Relaxed structures from a DFT study of an adatom of Sn on free-standing monolayer SnO

They can include metastable forms and reference structures, such as a clean host or a free molecule. Learned potentials proposed many of the starting structures, and made any amorphous part.

A slab (O50Sn51), relaxed in HSE06:
101
Lattice="18.8887 0 0 0 18.8887 0 0 0 18" pbc="T T F"
Sn 13.214 5.553 7.242
Sn 17.007 5.781 7.242
Sn 5.773 13.139 7.21
Sn 5.56 17.083 7.21
Sn 9.469 13.296 7.332
Sn 1.864 16.927 7.331
Sn 13.333 1.714 7.4
Sn 9.419 1.856 7.401
Sn 17.177 1.851 7.351
Sn 1.846 1.989 7.365
Sn 5.505 2.001 7.36
Sn 9.453 5.48 7.37
Sn 5.669 5.665 7.423
Sn 1.882 5.852 7.37
Sn 5.831 9.331 7.361
Sn 9.486 9.345 7.365
Sn 1.917 9.475 7.4
Sn 13.044 9.483 7.351
Sn 16.891 9.617 7.399
Sn 1.874 13.037 7.356
Sn 9.462 17.183 7.357
Sn 13.148 13.34 7.694
Sn 17.076 16.88 7.694
Sn 16.807 13.281 7.854
Sn 13.418 16.939 7.854
O 5.666 15.112 8.258
O 5.464 0.078 8.412
O 13.344 3.641 8.438
O 17.08 3.855 8.353
O 15.11 5.667 8.39
O 13.14 7.48 8.353
O 16.878 7.692 8.439
O 5.87 11.256 8.411
O 9.459 11.34 8.383
O 3.915 13.071 8.363
O 1.989 14.915 8.414
O 9.345 15.307 8.418
O 7.418 17.15 8.362
O 1.873 18.884 8.383
O 11.403 1.79 8.475
O 7.411 1.91 8.456
O 15.318 1.856 8.475
O 1.823 3.98 8.478
O 7.584 5.527 8.55
O 11.396 5.463 8.463
O 3.752 5.803 8.549
O 18.826 5.87 8.46
O 9.511 7.353 8.477
O 3.925 9.42 8.457
O 14.905 9.477 8.472
O 18.822 9.54 8.474
O 7.609 13.28 8.476
O 3.723 16.944 8.477
O 0.078 1.975 8.644
O 3.62 2 8.605
O 9.465 3.631 8.648
O 5.547 3.826 8.622
O 5.789 7.505 8.621
O 1.871 7.699 8.648
O 7.713 9.334 8.607
O 11.254 9.36 8.643
O 13.003 11.358 8.598
O 0.012 13.083 8.63
O 11.324 17.137 8.63
O 17.22 18.864 8.597
O 9.362 0.078 8.67
O 1.974 11.252 8.669
O 11.171 13.365 8.707
O 0.163 16.857 8.707
O 16.843 11.316 8.85
O 13.382 0.015 8.851
O 14.898 13.15 9.069
O 17.143 15.037 9.107
O 13.082 15.182 9.108
O 15.327 17.069 9.07
Sn 3.876 15.004 9.53
Sn 7.456 15.219 9.531
Sn 7.378 0.039 9.634
Sn 15.216 3.802 9.568
Sn 18.862 3.935 9.646
Sn 11.359 7.4 9.646
Sn 15.005 7.532 9.567
Sn 3.957 11.293 9.634
Sn 7.651 11.337 9.633
Sn 3.682 18.886 9.633
Sn 7.506 3.704 9.736
Sn 11.442 3.657 9.668
Sn 3.661 3.891 9.732
Sn 7.674 7.441 9.732
Sn 3.83 7.626 9.735
Sn 18.781 7.674 9.667
Sn 11.316 0.064 9.813
Sn 0.02 11.266 9.812
Sn 11.189 11.341 9.767
Sn 0.144 18.881 9.767
Sn 15.325 0.209 9.893
Sn 14.899 11.122 9.892
Sn 0.315 14.975 9.854
Sn 11.021 15.246 9.855
Sn 14.005 14.162 10.79
Sn 16.22 16.058 10.79

A slab (O50Sn51, net moment 2 μB), relaxed in HSE06:
101
Lattice="18.8887 0 0 0 18.8887 0 0 0 18" pbc="T T F"
Sn 16.805 16.806 6.548
Sn 1.755 1.754 6.576
Sn 5.63 1.829 6.623
Sn 16.926 1.874 6.557
Sn 9.553 2 6.623
Sn 13.323 1.993 6.6
Sn 5.509 5.508 6.618
Sn 1.83 5.626 6.624
Sn 9.392 5.61 6.614
Sn 13.332 5.778 6.614
Sn 17.122 5.789 6.623
Sn 9.292 9.293 6.615
Sn 5.608 9.392 6.614
Sn 13.177 9.392 6.625
Sn 2 9.552 6.623
Sn 17.108 9.555 6.632
Sn 13.075 13.072 6.63
Sn 9.392 13.174 6.624
Sn 16.946 13.154 6.613
Sn 1.993 13.324 6.6
Sn 5.777 13.332 6.613
Sn 1.876 16.928 6.556
Sn 13.153 16.944 6.613
Sn 5.791 17.121 6.622
Sn 9.557 17.105 6.631
O 13.253 0.043 7.644
O 0.043 13.256 7.646
O 18.74 16.854 7.604
O 16.851 18.74 7.607
O 3.627 1.731 7.697
O 7.603 1.934 7.688
O 1.732 3.623 7.699
O 17.059 3.82 7.657
O 7.407 5.516 7.712
O 11.375 5.711 7.668
O 5.515 7.407 7.711
O 1.934 7.6 7.687
O 11.191 9.296 7.715
O 15.154 9.484 7.691
O 9.295 11.189 7.717
O 5.708 11.376 7.668
O 14.971 13.075 7.73
O 13.076 14.967 7.73
O 9.486 15.15 7.691
O 3.822 17.059 7.655
O 9.615 0.165 7.788
O 18.732 1.721 7.787
O 15.166 1.935 7.838
O 11.497 2.061 7.778
O 5.519 3.622 7.847
O 13.388 3.943 7.775
O 3.623 5.516 7.847
O 15.284 5.827 7.778
O 9.299 7.407 7.838
O 17.169 7.721 7.798
O 7.404 9.299 7.837
O 0.167 9.613 7.79
O 2.06 11.497 7.775
O 3.941 13.389 7.774
O 16.857 14.967 7.819
O 1.935 15.169 7.837
O 5.828 15.283 7.777
O 14.965 16.857 7.82
O 7.724 17.166 7.797
O 1.723 18.732 7.788
O 5.715 0.049 7.899
O 9.485 3.826 7.883
O 0.05 5.711 7.901
O 13.266 7.595 7.883
O 3.824 9.485 7.885
O 13.081 11.185 7.853
O 17.039 11.376 7.891
O 11.186 13.077 7.851
O 7.594 13.264 7.881
O 11.376 17.036 7.892
Sn 18.707 18.707 8.739
Sn 11.462 0.109 8.939
Sn 3.619 3.616 8.937
Sn 7.508 3.728 8.945
Sn 18.832 3.717 8.934
Sn 11.444 3.894 8.939
Sn 15.228 3.874 8.927
Sn 7.401 7.402 8.936
Sn 3.727 7.506 8.945
Sn 11.281 7.498 8.937
Sn 11.179 11.178 8.946
Sn 7.496 11.28 8.937
Sn 3.892 11.445 8.939
Sn 0.111 11.462 8.939
Sn 14.972 14.971 8.946
Sn 18.831 15.087 8.92
Sn 3.874 15.229 8.926
Sn 7.662 15.212 8.949
Sn 3.721 18.832 8.932
Sn 15.084 18.831 8.921
Sn 7.673 0.115 8.957
Sn 0.117 7.67 8.958
Sn 15.215 7.661 8.95
Sn 15.06 11.28 8.953
Sn 11.281 15.056 8.953
Sn 18.11 18.106 11.452

A slab (O50Sn51, charge -1, net moment 1 μB), relaxed in r2SCAN+rVV10:
101
Lattice="18.7767 0 0 0 18.7767 0 0 0 18" pbc="T T F"
Sn 12.926 12.903 6.578
Sn 13.085 16.818 6.635
Sn 1.709 1.7 6.809
Sn 5.574 1.842 6.809
Sn 16.893 1.855 6.79
Sn 9.492 2.027 6.809
Sn 5.449 5.475 6.8
Sn 1.801 5.623 6.82
Sn 9.371 5.555 6.835
Sn 9.23 9.165 6.795
Sn 5.597 9.329 6.828
Sn 13.108 9.322 6.83
Sn 9.344 13.103 6.779
Sn 16.829 13.156 6.836
Sn 16.765 16.609 6.825
Sn 1.866 16.809 6.843
Sn 5.77 17.02 6.829
Sn 9.507 17.045 6.78
Sn 13.315 2.026 6.857
Sn 13.316 5.736 6.898
Sn 17.009 5.801 6.866
Sn 1.996 9.545 6.856
Sn 17 9.572 6.86
Sn 2.006 13.271 6.912
Sn 5.772 13.255 6.85
O 12.698 14.875 7.334
O 14.837 12.766 7.468
O 9.218 11.077 7.819
O 9.47 15.116 7.839
O 16.785 18.573 7.777
O 3.596 1.74 7.905
O 7.538 1.974 7.871
O 11.417 2.074 7.935
O 1.71 3.62 7.88
O 16.98 3.838 7.878
O 7.355 5.468 7.866
O 11.368 5.643 7.927
O 5.476 7.345 7.914
O 1.931 7.594 7.897
O 11.096 9.174 7.89
O 15.074 9.488 7.925
O 5.73 11.293 7.895
O 18.665 16.695 7.921
O 3.855 16.961 7.907
O 9.523 0.205 7.964
O 13.253 0.176 7.961
O 5.454 3.627 8.05
O 17.059 7.718 8.036
O 0.163 9.577 8.018
O 12.916 11.075 8.04
O 11.069 12.949 8.032
O 0.132 13.234 8.012
O 5.839 15.184 7.996
O 14.789 16.752 7.968
O 7.681 17.086 7.996
O 11.367 17.067 7.956
O 1.751 18.61 8.035
O 5.689 0.084 8.084
O 18.623 1.726 8.059
O 15.207 1.905 8.145
O 9.431 3.818 8.138
O 13.382 3.877 8.077
O 3.576 5.503 8.052
O 0.057 5.72 8.12
O 15.211 5.816 8.09
O 9.257 7.295 8.091
O 13.215 7.566 8.138
O 7.378 9.186 8.064
O 3.839 9.434 8.109
O 2.074 11.418 8.068
O 16.997 11.389 8.101
O 7.604 13.193 8.102
O 3.971 13.288 8.066
O 16.757 14.852 8.246
O 2.011 15.095 8.162
Sn 11.374 14.952 8.962
Sn 15.041 18.681 9.007
Sn 7.631 0.147 9.148
Sn 11.397 0.114 9.124
Sn 3.567 3.607 9.141
Sn 11.076 11.094 9.119
Sn 7.513 11.197 9.137
Sn 14.894 11.396 9.055
Sn 7.704 15.146 9.149
Sn 7.437 3.722 9.152
Sn 18.74 3.71 9.154
Sn 11.386 3.841 9.189
Sn 15.22 3.861 9.223
Sn 7.35 7.31 9.154
Sn 11.227 7.449 9.178
Sn 3.704 7.465 9.162
Sn 0.123 7.668 9.186
Sn 15.145 7.704 9.216
Sn 0.1 11.413 9.216
Sn 3.92 11.362 9.203
Sn 3.933 15.152 9.203
Sn 18.595 18.568 9.151
Sn 3.708 18.737 9.153
Sn 18.758 14.99 9.263
Sn 15.06 15.274 9.579
Sn 15.965 17.533 11.422

A slab (O50Sn51, charge -1, net moment 1 μB), relaxed in r2SCAN+rVV10:
101
Lattice="18.7767 0 0 0 18.7767 0 0 0 18" pbc="T T F"
Sn 5.671 12.874 7.096
Sn 5.611 16.904 7.131
Sn 13.138 1.657 7.211
Sn 17.033 1.661 7.239
Sn 9.26 1.983 7.217
Sn 13.24 5.47 7.211
Sn 16.846 5.526 7.21
Sn 5.668 9.249 7.224
Sn 1.821 12.992 7.215
Sn 9.426 13.042 7.165
Sn 2.04 16.887 7.237
Sn 9.209 16.942 7.157
Sn 1.993 1.977 7.257
Sn 5.58 2.104 7.257
Sn 9.508 5.62 7.263
Sn 1.752 5.723 7.276
Sn 5.614 5.798 7.28
Sn 9.614 9.297 7.269
Sn 1.667 9.394 7.297
Sn 13.196 9.457 7.32
Sn 16.765 9.556 7.341
Sn 13.111 16.867 7.328
Sn 17.057 16.843 7.401
Sn 13.178 13.342 7.503
Sn 16.735 13.436 7.691
O 15.078 17.202 8.026
O 5.653 14.836 8.097
O 5.596 0.105 8.212
O 2.11 14.861 8.229
O 9.178 14.957 8.178
O 2.125 0.076 8.306
O 9.14 0.11 8.299
O 15.093 1.627 8.283
O 11.161 1.837 8.295
O 16.916 3.562 8.331
O 7.582 5.751 8.348
O 13.251 7.424 8.288
O 16.775 7.502 8.272
O 3.652 9.316 8.27
O 7.686 9.254 8.297
O 3.828 12.871 8.263
O 7.516 12.918 8.297
O 0.163 1.863 8.405
O 13.221 3.514 8.352
O 11.438 5.49 8.415
O 18.623 5.602 8.449
O 3.653 5.835 8.372
O 5.697 11.017 8.412
O 9.516 11.179 8.385
O 7.363 16.891 8.415
O 10.916 16.943 8.429
O 3.82 2.076 8.542
O 7.376 2.076 8.467
O 9.388 3.808 8.487
O 1.87 3.886 8.45
O 5.588 4.028 8.482
O 15.049 5.454 8.461
O 9.623 7.431 8.48
O 1.639 7.569 8.505
O 18.55 9.471 8.548
O 1.778 11.2 8.527
O 13.147 11.373 8.506
O 0.002 13.185 8.51
O 11.201 13.23 8.475
O 3.889 16.836 8.458
O 12.97 18.677 8.537
O 5.648 7.567 8.606
O 11.434 9.353 8.574
O 14.973 9.433 8.582
O 16.752 11.441 8.629
O 0.44 16.872 8.635
O 17.179 18.672 8.575
O 12.967 15.231 8.757
O 14.89 13.316 8.931
O 17.099 15.258 8.921
Sn 3.901 14.833 9.425
Sn 7.411 14.894 9.412
Sn 7.373 0.065 9.517
Sn 15.07 3.492 9.524
Sn 3.766 11.135 9.535
Sn 7.596 11.124 9.517
Sn 3.863 0.044 9.55
Sn 11.055 0.007 9.553
Sn 11.338 3.628 9.555
Sn 18.746 3.704 9.577
Sn 7.495 3.912 9.619
Sn 3.719 3.957 9.636
Sn 11.469 7.403 9.609
Sn 15.02 7.41 9.561
Sn 7.645 7.52 9.603
Sn 18.55 7.509 9.609
Sn 3.645 7.595 9.609
Sn 10.938 15.107 9.62
Sn 15.066 18.617 9.575
Sn 11.295 11.324 9.673
Sn 18.694 11.335 9.721
Sn 0.399 15.015 9.744
Sn 0.259 18.766 9.674
Sn 14.926 11.277 9.83
Sn 14.006 14.43 10.573
Sn 16.4 15.987 10.904

A slab (O50Sn51, charge -1, net moment 1 μB), relaxed in HSE06:
101
Lattice="18.8887 0 0 0 18.8887 0 0 0 18" pbc="T T F"
Sn 5.714 12.956 7.097
Sn 5.648 17.015 7.132
Sn 13.221 1.681 7.203
Sn 17.141 1.685 7.229
Sn 2.001 1.997 7.243
Sn 9.311 2.017 7.199
Sn 5.603 2.134 7.236
Sn 13.33 5.507 7.205
Sn 16.946 5.573 7.208
Sn 9.572 5.66 7.241
Sn 5.705 9.313 7.205
Sn 1.848 13.076 7.209
Sn 9.47 13.133 7.158
Sn 2.07 16.991 7.234
Sn 9.249 17.058 7.159
Sn 1.747 5.776 7.259
Sn 5.64 5.854 7.25
Sn 9.681 9.361 7.252
Sn 1.672 9.471 7.283
Sn 13.275 9.518 7.306
Sn 16.856 9.626 7.333
Sn 13.193 16.99 7.323
Sn 17.141 16.951 7.388
Sn 13.244 13.441 7.487
Sn 16.835 13.527 7.681
O 15.164 17.337 7.99
O 5.694 14.929 8.09
O 5.625 0.126 8.19
O 3.669 9.379 8.238
O 2.14 14.941 8.222
O 9.217 15.052 8.164
O 2.149 0.089 8.282
O 9.177 0.147 8.276
O 15.195 1.642 8.268
O 11.224 1.869 8.262
O 13.313 3.536 8.341
O 17.022 3.59 8.313
O 7.628 5.802 8.3
O 3.659 5.898 8.332
O 13.337 7.471 8.271
O 16.869 7.566 8.258
O 7.748 9.309 8.267
O 3.87 12.944 8.255
O 7.559 12.993 8.295
O 0.169 1.883 8.386
O 7.402 2.121 8.434
O 1.875 3.929 8.419
O 5.607 4.086 8.443
O 11.518 5.519 8.387
O 18.726 5.651 8.438
O 9.696 7.475 8.445
O 5.741 11.071 8.395
O 9.58 11.253 8.361
O 11.265 13.329 8.444
O 3.92 16.943 8.445
O 7.403 17.01 8.409
O 10.94 17.063 8.434
O 3.841 2.113 8.517
O 9.44 3.848 8.463
O 15.146 5.495 8.451
O 1.629 7.638 8.473
O 18.648 9.555 8.524
O 1.792 11.278 8.511
O 13.217 11.459 8.463
O 0.001 13.271 8.476
O 13.031 18.8 8.515
O 17.297 18.78 8.543
O 5.682 7.624 8.573
O 11.51 9.414 8.552
O 15.054 9.507 8.562
O 16.837 11.536 8.613
O 0.476 16.973 8.621
O 13.029 15.351 8.746
O 14.961 13.415 8.907
O 17.209 15.364 8.907
Sn 3.933 14.927 9.405
Sn 7.455 14.994 9.394
Sn 11.111 0.03 9.521
Sn 3.887 0.067 9.518
Sn 7.409 0.098 9.484
Sn 15.169 3.52 9.499
Sn 11.404 3.659 9.52
Sn 18.862 3.735 9.547
Sn 15.108 7.47 9.536
Sn 3.795 11.198 9.506
Sn 7.649 11.183 9.488
Sn 15.167 18.741 9.545
Sn 3.735 4.005 9.592
Sn 7.529 3.961 9.572
Sn 11.54 7.452 9.574
Sn 7.694 7.567 9.556
Sn 18.657 7.576 9.579
Sn 3.664 7.654 9.564
Sn 11.368 11.408 9.632
Sn 10.998 15.211 9.595
Sn 0.263 18.872 9.641
Sn 18.801 11.421 9.687
Sn 0.4 15.111 9.711
Sn 15.001 11.369 9.792
Sn 14.089 14.539 10.547
Sn 16.499 16.08 10.903

A slab (O50Sn51, charge -2), relaxed in r2SCAN+rVV10:
101
Lattice="18.7767 0 0 0 18.7767 0 0 0 18" pbc="T T F"
Sn 13.045 1.779 6.64
Sn 1.821 12.987 6.608
Sn 13.031 5.452 6.742
Sn 9.414 5.682 6.744
Sn 5.521 12.994 6.749
Sn 9.222 1.773 6.761
Sn 5.641 1.935 6.826
Sn 17.027 1.896 6.778
Sn 16.81 5.487 6.769
Sn 1.907 5.727 6.812
Sn 5.767 5.805 6.8
Sn 1.765 9.292 6.759
Sn 16.685 9.312 6.767
Sn 5.74 9.41 6.755
Sn 13.177 9.423 6.822
Sn 9.578 9.528 6.81
Sn 9.449 13.22 6.838
Sn 16.916 13.221 6.768
Sn 5.466 16.789 6.784
Sn 9.254 16.751 6.787
Sn 1.892 16.945 6.792
Sn 13.221 16.987 6.803
Sn 2.012 2.009 6.891
Sn 13.278 13.352 6.89
Sn 17.099 17.055 6.909
O 15.008 2.13 7.363
O 2.135 14.925 7.388
O 3.779 9.308 7.746
O 18.769 12.882 7.702
O 9.275 3.754 7.79
O 13.09 7.405 7.819
O 16.688 11.253 7.813
O 11.191 16.807 7.82
O 12.963 0.018 7.859
O 12.9 3.556 7.913
O 5.745 3.926 7.912
O 14.871 5.402 7.889
O 18.744 5.656 7.868
O 3.88 5.832 7.907
O 16.699 7.341 7.91
O 9.542 7.62 7.883
O 18.525 9.284 7.872
O 7.706 9.505 7.905
O 13.249 11.403 7.917
O 3.624 12.844 7.887
O 7.464 13.087 7.851
O 5.428 14.831 7.893
O 15.157 17.048 7.934
O 9.187 18.587 7.902
O 5.582 18.754 7.856
O 2.024 0.152 8.014
O 10.963 1.765 7.961
O 16.972 3.706 8.037
O 2.019 3.957 8.05
O 11.198 5.566 7.982
O 7.636 5.789 8.004
O 5.803 7.66 8.041
O 1.782 10.97 8.036
O 5.658 11.168 8.011
O 9.55 11.408 8.032
O 11.393 13.326 7.993
O 17.032 15.101 7.958
O 7.289 16.725 7.956
O 17.084 0.164 8.143
O 7.443 1.852 8.072
O 0.212 2.025 8.067
O 3.893 2.037 8.106
O 1.812 7.543 8.069
O 14.917 9.305 8.104
O 11.41 9.49 8.08
O 9.291 14.981 8.11
O 3.7 16.903 8.064
O 15.088 13.324 8.153
O 13.271 15.223 8.158
O 0.182 17.008 8.183
Sn 14.916 3.476 8.986
Sn 18.655 11.23 9.018
Sn 3.503 14.844 8.988
Sn 11.188 18.698 9.044
Sn 11.109 3.625 9.08
Sn 7.557 3.824 9.112
Sn 14.891 7.311 9.092
Sn 11.328 7.476 9.106
Sn 18.614 7.479 9.09
Sn 3.806 7.62 9.108
Sn 7.688 7.651 9.13
Sn 3.674 11.094 9.091
Sn 7.558 11.307 9.116
Sn 7.314 14.899 9.115
Sn 15.184 15.218 9.122
Sn 7.395 18.654 9.109
Sn 3.818 0.017 9.177
Sn 0.051 3.859 9.174
Sn 3.891 3.95 9.158
Sn 15.038 11.309 9.168
Sn 11.414 11.412 9.17
Sn 11.276 15.139 9.191
Sn 0.192 0.156 9.268
Sn 15.362 18.598 9.528
Sn 18.557 15.309 9.562
Sn 16.353 16.378 11.392

A slab (O50Sn51, charge -2), relaxed in r2SCAN+rVV10:
101
Lattice="18.7767 0 0 0 18.7767 0 0 0 18" pbc="T T F"
Sn 13 1.789 6.623
Sn 1.782 13.013 6.623
Sn 12.999 5.48 6.743
Sn 9.414 5.715 6.746
Sn 5.706 9.42 6.743
Sn 5.469 13.009 6.742
Sn 9.243 1.764 6.76
Sn 5.684 1.928 6.812
Sn 16.98 1.906 6.762
Sn 16.78 5.474 6.771
Sn 1.917 5.692 6.809
Sn 5.792 5.8 6.792
Sn 1.754 9.252 6.757
Sn 16.703 9.279 6.775
Sn 13.197 9.442 6.824
Sn 9.558 9.566 6.803
Sn 9.431 13.206 6.822
Sn 16.954 13.226 6.784
Sn 9.267 16.714 6.776
Sn 5.464 16.791 6.773
Sn 1.898 16.992 6.765
Sn 13.216 16.962 6.784
Sn 2.02 2.028 6.875
Sn 13.32 13.33 6.878
Sn 17.078 17.086 6.887
O 14.957 2.138 7.349
O 2.13 14.969 7.351
O 12.921 0.006 7.805
O 9.285 3.767 7.761
O 18.738 5.618 7.846
O 13.079 7.436 7.823
O 3.759 9.291 7.757
O 16.741 11.221 7.809
O -0.001 12.929 7.803
O 7.425 13.087 7.821
O 11.209 16.75 7.809
O 5.61 18.749 7.848
O 12.854 3.575 7.893
O 5.793 3.917 7.898
O 14.831 5.407 7.891
O 3.906 5.802 7.894
O 16.692 7.307 7.931
O 9.529 7.675 7.882
O 18.537 9.225 7.884
O 7.666 9.537 7.881
O 13.292 11.413 7.94
O 3.566 12.863 7.895
O 11.403 13.301 7.939
O 5.397 14.841 7.89
O 17.046 15.145 7.931
O 7.297 16.702 7.934
O 15.136 17.054 7.929
O 9.215 18.548 7.886
O 2.031 0.197 8.016
O 10.945 1.762 8.005
O 0.186 2.04 8.013
O 16.926 3.701 8.045
O 11.177 5.611 8.003
O 7.654 5.808 8.019
O 5.8 7.661 8.019
O 1.754 10.951 8.005
O 5.601 11.184 7.998
O 3.693 16.937 8.048
O 17.05 0.188 8.136
O 7.484 1.834 8.073
O 3.93 2.042 8.071
O 2.032 3.939 8.071
O 1.823 7.492 8.07
O 14.938 9.3 8.111
O 11.413 9.535 8.053
O 9.524 11.423 8.053
O 15.162 13.312 8.144
O 9.289 14.946 8.109
O 13.301 15.173 8.145
O 0.179 17.061 8.139
Sn 14.869 3.475 8.978
Sn 18.661 11.198 9.035
Sn 3.468 14.878 8.98
Sn 11.19 18.668 9.036
Sn 11.09 3.644 9.085
Sn 7.585 3.823 9.105
Sn 3.924 3.935 9.147
Sn 14.878 7.309 9.101
Sn 18.621 7.429 9.094
Sn 11.316 7.525 9.106
Sn 3.813 7.593 9.102
Sn 7.675 7.683 9.122
Sn 3.636 11.097 9.083
Sn 7.514 11.324 9.104
Sn 7.299 14.886 9.101
Sn 15.208 15.218 9.111
Sn 7.419 18.631 9.097
Sn 3.833 0.04 9.163
Sn 0.177 0.188 9.241
Sn 0.029 3.841 9.161
Sn 15.084 11.301 9.172
Sn 11.418 11.429 9.16
Sn 11.29 15.093 9.171
Sn 18.586 15.355 9.528
Sn 15.344 18.597 9.525
Sn 16.371 16.385 11.377

A slab (O50Sn51, charge -2), relaxed in r2SCAN+rVV10:
101
Lattice="18.7767 0 0 0 18.7767 0 0 0 18" pbc="T T F"
Sn 1.981 12.966 6.451
Sn 16.823 12.979 6.459
Sn 9.395 1.79 6.628
Sn 9.404 5.422 6.609
Sn 5.656 5.567 6.645
Sn 13.134 5.571 6.642
Sn 5.842 9.332 6.615
Sn 9.392 9.349 6.636
Sn 1.954 9.412 6.648
Sn 12.94 9.358 6.612
Sn 16.826 9.43 6.646
Sn 5.712 13.187 6.631
Sn 13.061 13.197 6.634
Sn 1.777 16.74 6.625
Sn 17.022 16.726 6.637
Sn 13.327 16.946 6.65
Sn 5.45 16.961 6.646
Sn 9.381 16.999 6.642
Sn 13.323 1.835 6.66
Sn 5.463 1.861 6.66
Sn 1.777 1.976 6.708
Sn 16.997 1.957 6.706
Sn 1.866 5.79 6.71
Sn 16.894 5.793 6.707
Sn 9.38 13.33 6.678
O 0.016 12.687 7.202
O 2.117 14.814 7.438
O 16.7 14.808 7.48
O 7.418 1.824 7.702
O 11.373 1.807 7.703
O 9.402 7.322 7.667
O 3.982 9.339 7.707
O 0 9.444 7.711
O 14.799 9.369 7.706
O 5.883 11.214 7.7
O 12.892 11.236 7.707
O 9.384 11.364 7.683
O 7.415 17.022 7.713
O 11.348 17.012 7.706
O 17.036 0.04 7.757
O 1.753 0.064 7.756
O 13.235 3.704 7.829
O 16.943 3.93 7.844
O 7.553 5.441 7.787
O 11.254 5.443 7.797
O 3.793 5.709 7.816
O 14.978 5.714 7.832
O 5.812 7.43 7.791
O 12.975 7.452 7.774
O 3.961 12.992 7.815
O 14.823 13.005 7.803
O 5.572 15.114 7.773
O 13.2 15.113 7.792
O 5.461 0.039 7.855
O 9.387 0.03 7.901
O 13.319 0.013 7.864
O 15.181 1.929 7.88
O 3.6 1.959 7.872
O 9.404 3.563 7.867
O 5.559 3.72 7.851
O 1.816 3.939 7.862
O 18.764 5.865 7.864
O 1.954 7.637 7.943
O 16.81 7.65 7.933
O 7.68 9.311 7.933
O 11.104 9.326 7.934
O 2.064 11.173 7.874
O 16.729 11.194 7.875
O 7.54 13.296 7.888
O 11.22 13.305 7.882
O 9.376 15.227 7.88
O 0.019 16.779 7.939
O 3.584 16.937 7.86
O 15.201 16.919 7.855
O 18.77 2.014 8.011
Sn 0.01 11.406 8.836
Sn 3.934 11.201 8.946
Sn 14.853 11.221 8.945
Sn 3.614 14.923 8.91
Sn 15.168 14.919 8.919
Sn 0.007 18.744 8.939
Sn 7.402 0.022 8.956
Sn 11.373 0.008 8.957
Sn 7.481 3.622 8.971
Sn 11.322 3.614 8.969
Sn 3.696 3.819 9.02
Sn 15.08 3.807 9.016
Sn 7.623 7.37 8.964
Sn 11.175 7.381 8.963
Sn 3.893 7.565 8.98
Sn 14.881 7.585 8.976
Sn 18.769 7.714 9.029
Sn 7.602 11.307 8.966
Sn 11.169 11.318 8.967
Sn 7.426 15.185 8.975
Sn 11.333 15.185 8.977
Sn 15.225 18.737 9.041
Sn 3.558 18.759 9.039
Sn 18.765 3.939 9.073
Sn 0.032 15.563 9.868
Sn 0.022 17.839 11.549

A slab (O50Sn51, charge -2, net moment 2 μB), relaxed in r2SCAN+rVV10:
101
Lattice="18.7767 0 0 0 18.7767 0 0 0 18" pbc="T T F"
Sn 2.079 12.942 6.493
Sn 9.438 1.83 6.735
Sn 5.486 2.018 6.736
Sn 9.555 5.464 6.731
Sn 5.676 5.586 6.744
Sn 13.19 5.581 6.736
Sn 16.775 5.753 6.741
Sn 5.823 9.198 6.709
Sn 1.913 9.338 6.702
Sn 9.435 9.344 6.744
Sn 13.001 9.532 6.736
Sn 16.786 9.557 6.708
Sn 5.684 13.107 6.703
Sn 16.932 13.182 6.721
Sn 1.837 16.861 6.725
Sn 5.463 17.01 6.709
Sn 9.267 17.023 6.741
Sn 13.347 1.675 6.81
Sn 1.716 1.989 6.816
Sn 1.75 5.745 6.769
Sn 9.276 13.27 6.769
Sn 13.03 13.305 6.815
Sn 16.949 1.767 6.854
Sn 13.252 16.849 6.853
Sn 17.1 16.699 7.01
O 0.152 12.734 7.321
O 2.28 14.864 7.333
O 11.404 1.733 7.847
O 7.45 1.957 7.777
O 13.288 3.617 7.849
O 16.811 3.84 7.821
O 7.668 5.478 7.82
O 3.713 5.701 7.808
O 9.542 7.351 7.819
O 13.062 7.568 7.778
O 3.932 9.197 7.759
O 18.715 9.467 7.763
O 5.823 11.087 7.76
O 9.32 11.307 7.809
O 5.555 15.083 7.763
O 11.179 16.987 7.82
O 1.81 0.123 7.883
O 5.469 0.18 7.867
O 3.61 2.079 7.932
O 18.601 5.82 7.909
O 16.728 7.697 7.883
O 14.839 9.549 7.865
O 2.088 11.074 7.93
O 12.941 11.409 7.929
O 16.781 11.359 7.945
O 3.95 12.934 7.934
O 14.895 13.21 7.884
O 9.201 15.196 7.908
O 3.661 17.012 7.947
O 7.324 17.07 7.882
O 9.306 0.074 7.994
O 9.535 3.608 7.976
O 5.59 3.834 8.021
O 1.721 3.955 7.993
O 11.411 5.483 7.975
O 14.947 5.714 7.994
O 5.802 7.345 7.992
O 1.821 7.576 8.009
O 7.676 9.218 7.992
O 11.186 9.428 8.022
O 7.445 13.198 8.01
O 11.066 13.3 7.993
O 15.171 1.75 8.075
O 18.692 2.006 8.072
O 13.014 15.107 8.071
O 15.161 16.736 8.059
O 13.271 18.627 8.073
O 17.061 18.637 8.062
O 17.041 14.784 8.203
O 0.236 16.757 8.207
Sn 0.095 11.389 8.919
Sn 3.634 14.924 8.923
Sn 7.361 0.124 9.043
Sn 14.896 7.658 9.043
Sn 3.926 11.093 9.016
Sn 3.622 0.102 9.074
Sn 11.428 3.591 9.078
Sn 7.557 3.703 9.065
Sn 15.065 3.729 9.1
Sn 3.648 3.891 9.105
Sn 18.627 3.903 9.115
Sn 7.685 7.335 9.075
Sn 3.802 7.485 9.057
Sn 11.316 7.461 9.065
Sn 18.645 7.695 9.054
Sn 7.537 11.218 9.058
Sn 11.131 11.372 9.105
Sn 14.917 11.397 9.072
Sn 7.327 15.153 9.054
Sn 11.117 15.171 9.115
Sn 11.291 18.733 9.099
Sn 15.098 14.94 9.297
Sn 15.197 18.599 9.295
Sn 0.081 18.699 9.299
Sn 18.687 15.107 9.664
Sn 17.083 16.71 11.507
